Relaxed surfaces of TaHf3C4 (Pm-3m)

Miller indices refer to the conventional cell with roughly a = 4.6 Å. A slab's termination, or an adsorbate's site, needn't be the most stable one. Unless it was free, the lattice is the bulk crystal's, which may come from another functional.

A (100) slab (8 C, 6 Hf and 2 Ta atoms), relaxed in RPBE with the first 8 atoms held:
16
Lattice="4.6257 0 0 0 4.6257 0 0 0 21.9386" pbc="T T F"
C 2.313 2.313 6.224
C 0 0 6.276
Hf 2.313 0 6.33
Hf 0 2.313 6.33
Ta 0 0 8.563
C 2.313 0 8.563
C 0 2.313 8.563
Hf 2.313 2.313 8.563
Hf 2.313 0 10.846
Hf 0 2.313 10.846
C 0 0 10.895
C 2.313 2.313 10.898
Ta 0 0 13.008
Hf 2.313 2.313 13.132
C 2.313 0 13.214
C 0 2.313 13.214

A (100) slab (8 C, 6 Hf and 2 Ta atoms), relaxed in RPBE with the first 8 atoms held:
16
Lattice="4.6257 0 0 0 4.6257 0 0 0 21.9386" pbc="T T F"
C 2.313 0 6.217
C 0 2.313 6.217
Hf 2.313 2.313 6.303
Ta 0 0 6.429
C 0 0 8.563
Hf 2.313 0 8.563
Hf 0 2.313 8.563
C 2.313 2.313 8.563
Ta 0 0 10.841
C 2.313 0 10.879
C 0 2.313 10.879
Hf 2.313 2.313 10.858
Hf 2.313 0 13.101
Hf 0 2.313 13.101
C 0 0 13.155
C 2.313 2.313 13.202

A (100) slab with H added as an adsorbate (16 C, 1 H, 12 Hf and 4 Ta atoms), relaxed in RPBE with the first 16 atoms held:
33
Lattice="4.6257 4.6257 0 -4.6257 4.6257 0 0 0 21.9386" pbc="T T F"
C 0 2.313 6.217
C -2.313 4.626 6.217
C 2.313 4.626 6.217
C 0 6.939 6.217
Hf -2.313 2.313 6.303
Hf 2.313 2.313 6.303
Ta 0 0 6.429
Ta 0 4.626 6.429
C 0 0 8.563
C -2.313 2.313 8.563
Hf 0 2.313 8.563
C 2.313 2.313 8.563
Hf -2.313 4.626 8.563
C 0 4.626 8.563
Hf 2.313 4.626 8.563
Hf 0 6.939 8.563
Ta 0 0 10.828
Hf -2.313 2.313 10.845
Hf 2.313 2.313 10.821
Ta 0 4.626 10.828
C -0.005 2.313 10.885
C -2.313 4.622 10.885
C 2.313 4.63 10.885
C 0.004 6.939 10.885
Hf 0.039 2.314 13.079
Hf 2.312 4.587 13.079
Hf -2.314 4.666 13.079
Hf -0.04 6.939 13.079
C -0.002 0.002 13.169
C 2.312 2.314 13.203
C -0.001 4.627 13.169
C -2.313 2.313 13.258
H -2.312 2.312 14.386

A (100) slab with H added as an adsorbate (16 C, 1 H, 12 Hf and 4 Ta atoms), relaxed in RPBE with the first 16 atoms held:
33
Lattice="4.6257 4.6257 0 -4.6257 4.6257 0 0 0 21.9386" pbc="T T F"
C -2.313 2.313 6.224
C 2.313 2.313 6.224
C 0 0 6.276
Hf 0 2.313 6.33
Hf -2.313 4.626 6.33
C 0 4.626 6.276
Hf 2.313 4.626 6.33
Hf 0 6.939 6.33
Ta 0 0 8.563
Hf -2.313 2.313 8.563
C 0 2.313 8.563
Hf 2.313 2.313 8.563
C -2.313 4.626 8.563
Ta 0 4.626 8.563
C 2.313 4.626 8.563
C 0 6.939 8.563
Hf 0 2.313 10.84
Hf 2.313 4.626 10.823
Hf 0 6.939 10.84
C -2.313 2.322 10.902
C -4.623 4.626 10.891
Hf -2.313 4.626 10.856
C -0.003 4.626 10.891
C -2.313 6.929 10.902
Ta 0.083 4.628 12.987
Ta 4.542 4.628 12.987
Hf 2.313 2.332 13.104
Hf 2.313 6.922 13.103
C 0 2.314 13.209
C 2.313 4.627 13.21
C 0 6.94 13.209
C -2.313 4.627 13.281
H -2.313 4.617 14.407
